Relaxed structures from a DFT study of interstitial Mo in Al2O3 (R-3c)

They can include metastable forms and reference structures, such as a clean host or a free molecule. Learned potentials proposed many of the starting structures, and made any amorphous part.

A periodic cell (Al76MoO114), relaxed in r2SCAN:
191
Lattice="4.7594 10.9914 -4.332 7.1392 -9.6175 -4.332 -11.8986 -1.3739 -4.332" pbc="T T T"
O -0.738 -1.486 -11.906
O 1.643 0.115 -11.902
O -0.922 1.362 -11.918
Al -0.005 -0.003 -11.068
Al -0.006 -2.745 -10.589
Al -2.387 1.339 -10.587
Al 2.377 1.368 -10.588
O -1.643 -5.384 -9.753
O -3.821 -4.128 -9.766
O 3.119 2.847 -9.752
O 0.919 -4.12 -9.744
O -1.646 -2.861 -9.744
O 3.099 -2.859 -9.724
O -4.029 -1.268 -9.745
O 0.727 -1.263 -9.745
O 5.494 -1.255 -9.724
O -1.455 -0.018 -9.746
O 3.304 0.003 -9.745
O -4.038 1.253 -9.745
O 0.731 1.255 -9.744
O 5.491 1.263 -9.744
O -1.652 2.786 -9.74
O -3.837 4.102 -9.727
O 0.952 4.098 -9.749
O -1.537 5.199 -9.695
Al -4.718 -5.512 -8.904
Al -0.002 -5.497 -8.906
Al -2.376 -1.38 -8.9
Al 2.366 -1.36 -8.906
Al 7.158 -1.369 -8.906
Al -4.769 2.74 -8.903
Al 0.003 2.737 -8.909
Al 4.759 2.75 -8.906
Al -2.38 6.869 -8.607
Al -4.757 -8.255 -8.424
Al -2.369 -4.124 -8.418
Al 2.36 -4.127 -8.421
Al -4.751 0.007 -8.424
Al -0.002 0.001 -8.421
Al 4.764 0.019 -8.421
Al 9.52 0.001 -8.421
Al -2.373 4.078 -8.423
Al 2.376 4.115 -8.427
Al -4.801 8.259 -8.423
O -0.917 -9.618 -7.582
O -3.104 -8.366 -7.582
O -5.471 -6.768 -7.6
O -0.713 -6.765 -7.581
O -3.239 -5.533 -7.587
O 1.457 -5.497 -7.582
O -5.271 -4.227 -7.632
O -0.722 -4.235 -7.583
O 4.025 -4.241 -7.604
O -3.074 -2.622 -7.578
O 1.649 -2.633 -7.582
O 6.419 -2.638 -7.604
O -5.682 -1.354 -7.6
O -0.906 -1.371 -7.575
O 3.833 -1.366 -7.604
O 8.599 -1.376 -7.583
O -3.099 -0.106 -7.586
O 1.651 -0.109 -7.583
O 6.414 -0.112 -7.582
O -5.482 1.495 -7.582
O -0.725 1.478 -7.575
O 4.029 1.486 -7.582
O 8.785 1.47 -7.575
O -3.301 2.739 -7.57
O 1.459 2.743 -7.583
O 6.212 2.742 -7.583
O -5.491 4.015 -7.582
O -0.726 3.993 -7.561
O 4.016 3.999 -7.581
O 8.785 3.972 -7.578
O -7.873 5.608 -7.583
O 1.647 5.602 -7.582
O -5.698 6.875 -7.561
O -3.1 5.582 -7.53
O -0.906 6.89 -7.53
O -3.135 8.136 -7.53
Al 4.759 -2.748 -6.87
Al -7.117 -6.925 -6.74
Al -2.353 -6.893 -6.74
Al 2.374 -6.873 -6.738
Al 0.004 -2.753 -6.739
Al 9.524 -2.751 -6.738
Al -4.723 -2.701 -6.74
Al -7.133 1.408 -6.74
Al -2.376 1.371 -6.736
Al 2.379 1.38 -6.738
Al 7.133 1.373 -6.739
Al -4.779 5.492 -6.732
Al 0.012 5.481 -6.732
Al 4.726 5.484 -6.74
Al -2.374 9.636 -6.732
Mo -7.14 -4.122 -6.498
Al 2.385 -9.614 -6.257
Al -4.701 -5.504 -6.255
Al -0.001 -5.502 -6.259
Al 4.753 -5.514 -6.263
Al -2.347 -1.363 -6.255
Al 2.366 -1.36 -6.263
Al 7.158 -1.37 -6.263
Al -7.162 -1.319 -6.255
Al -4.754 2.749 -6.256
Al 0 2.741 -6.257
Al -9.514 2.75 -6.259
Al 4.754 2.751 -6.259
Al 7.102 6.823 -6.255
Al 2.375 6.874 -6.256
Al -2.38 6.869 -6.125
O 5.514 -4.015 -5.465
O 3.285 -2.769 -5.465
O 5.479 -1.461 -5.465
O 3.104 -8.136 -5.412
O 0.918 -6.878 -5.421
O 5.675 -6.869 -5.413
O -1.641 -5.613 -5.409
O 3.095 -5.619 -5.434
O 7.875 -5.611 -5.425
O -9.008 -4.017 -5.363
O -4.014 -4 -5.395
O 0.722 -4.015 -5.425
O -1.447 -2.749 -5.413
O -6.115 -2.556 -5.363
O -8.808 -1.476 -5.395
O 0.732 -1.481 -5.413
O -3.967 -1.449 -5.408
O -6.406 0.149 -5.417
O -1.638 0.122 -5.414
O 3.105 0.128 -5.435
O -8.597 1.386 -5.409
O -3.833 1.38 -5.412
O 0.92 1.379 -5.412
O 5.68 1.382 -5.425
O -1.65 2.635 -5.413
O 3.104 2.643 -5.421
O -6.406 2.652 -5.42
O -4.035 4.234 -5.413
O 0.728 4.23 -5.412
O 5.478 4.227 -5.409
O -1.454 5.487 -5.392
O 3.285 5.492 -5.42
O 5.453 6.743 -5.417
O 0.73 6.754 -5.413
O 3.1 8.356 -5.412
O 0.922 9.619 -5.413
Al 4.752 -8.245 -4.568
Al -2.369 -4.126 -4.571
Al 2.345 -4.15 -4.572
Al -9.522 0.011 -4.571
Al -4.753 0.008 -4.577
Al 0.003 0.006 -4.568
Al 4.752 0.044 -4.572
Al -2.385 4.103 -4.574
Al 2.381 4.121 -4.574
Al 4.748 8.245 -4.577
Al 4.759 -2.748 -4.388
Al 2.372 -6.878 -4.086
Al -4.725 -2.72 -4.091
Al -0.011 -2.745 -4.092
Al -7.132 1.374 -4.095
Al -2.38 1.372 -4.089
Al 2.376 1.384 -4.086
Al 0.013 5.482 -4.089
Al 4.755 5.501 -4.095
O 1.586 -5.421 -3.256
O 3.734 -4.314 -3.3
O 1.633 -2.87 -3.269
O -0.74 -1.257 -3.254
O 3.915 -1.078 -3.3
O -5.485 1.266 -3.251
O 4.031 1.336 -3.256
O -3.112 2.858 -3.251
O 1.648 2.866 -3.251
O 1.652 5.385 -3.25
O -0.934 -4.121 -3.25
O -3.102 -2.855 -3.238
O -5.476 -1.251 -3.229
O -3.298 0.007 -3.243
O 1.427 0.023 -3.246
O -0.74 1.274 -3.243
O -0.925 4.118 -3.25
O 3.834 4.139 -3.249
Al -2.38 -1.369 -2.404
Al 2.321 -1.366 -2.408
Al 0.002 2.753 -2.407
Al -0.027 0.023 -1.923
O 0.858 -1.337 -1.076
O -1.668 -0.105 -1.082
O 0.724 1.496 -1.081
